Relaxed structures: GaAlP2

Hydrostatic pressure was applied to GaAlP2. The atoms and the lattice relaxed at each pressure.

GaAlP2 (R3m), relaxed in WC (GPAW):
{"group": "R3m", "cell": {"a": 3.875, "c": 18.97}, "sites": [["Al", "3a", 0, 0, 0.4996], ["Ga", "3a", 0, 0, 0.9999], ["P", "3a", 0, 0, 0.1254], ["P", "3a", 0, 0, 0.6243]]}

GaAlP2 (R3m), at 1.5 GPa, relaxed in r2SCAN (VASP):
{"group": "R3m", "cell": {"a": 3.842, "c": 18.817}, "sites": [["Al", "3a", 0, 0, 0.5004], ["Ga", "3a", 0, 0, 0.0001], ["P", "3a", 0, 0, 0.3753], ["P", "3a", 0, 0, 0.8751]]}

GaAlP2 (R3m), at 1.5 GPa, relaxed in WC (GPAW):
{"group": "R3m", "cell": {"a": 3.853, "c": 18.865}, "sites": [["Al", "3a", 0, 0, 0.5004], ["Ga", "3a", 0, 0, 0.0001], ["P", "3a", 0, 0, 0.3757], ["P", "3a", 0, 0, 0.8746]]}

GaAlP2 (R3m), at 3 GPa, relaxed in r2SCAN (VASP):
{"group": "R3m", "cell": {"a": 3.822, "c": 18.722}, "sites": [["Al", "3a", 0, 0, 0.4996], ["Ga", "3a", 0, 0, 0.9999], ["P", "3a", 0, 0, 0.1249], ["P", "3a", 0, 0, 0.6247]]}

GaAlP2 (R3m), at 3 GPa, relaxed in WC (GPAW):
{"group": "R3m", "cell": {"a": 3.834, "c": 18.767}, "sites": [["Al", "3a", 0, 0, 0.4996], ["Ga", "3a", 0, 0, 0.9999], ["P", "3a", 0, 0, 0.1254], ["P", "3a", 0, 0, 0.6243]]}

GaAlP2 (R3m), at 4.5 GPa, relaxed in r2SCAN (VASP):
{"group": "R3m", "cell": {"a": 3.804, "c": 18.633}, "sites": [["Al", "3a", 0, 0, 0.4996], ["Ga", "3a", 0, 0, 0.9999], ["P", "3a", 0, 0, 0.1249], ["P", "3a", 0, 0, 0.6248]]}

GaAlP2 (R3m), at 4.5 GPa, relaxed in PBEsol (Quantum ESPRESSO):
{"group": "R3m", "cell": {"a": 3.796, "c": 18.593}, "sites": [["Al", "3a", 0, 0, 0.4997], ["Ga", "3a", 0, 0, 0.9998], ["P", "3a", 0, 0, 0.1248], ["P", "3a", 0, 0, 0.6249]]}

GaAlP2 (R3m), at 4.5 GPa, relaxed in WC (GPAW):
{"group": "R3m", "cell": {"a": 3.815, "c": 18.676}, "sites": [["Al", "3a", 0, 0, 0.5005], ["Ga", "3a", 0, 0, 0.0001], ["P", "3a", 0, 0, 0.3757], ["P", "3a", 0, 0, 0.8746]]}

GaAlP2 (R3m), at 6 GPa, relaxed in r2SCAN (VASP):
{"group": "R3m", "cell": {"a": 3.787, "c": 18.549}, "sites": [["Al", "3a", 0, 0, 0.4996], ["Ga", "3a", 0, 0, 0.9999], ["P", "3a", 0, 0, 0.1249], ["P", "3a", 0, 0, 0.6248]]}

GaAlP2 (R3m), at 6 GPa, relaxed in WC (GPAW):
{"group": "R3m", "cell": {"a": 3.798, "c": 18.59}, "sites": [["Al", "3a", 0, 0, 0.5005], ["Ga", "3a", 0, 0, 0.0001], ["P", "3a", 0, 0, 0.3757], ["P", "3a", 0, 0, 0.8746]]}
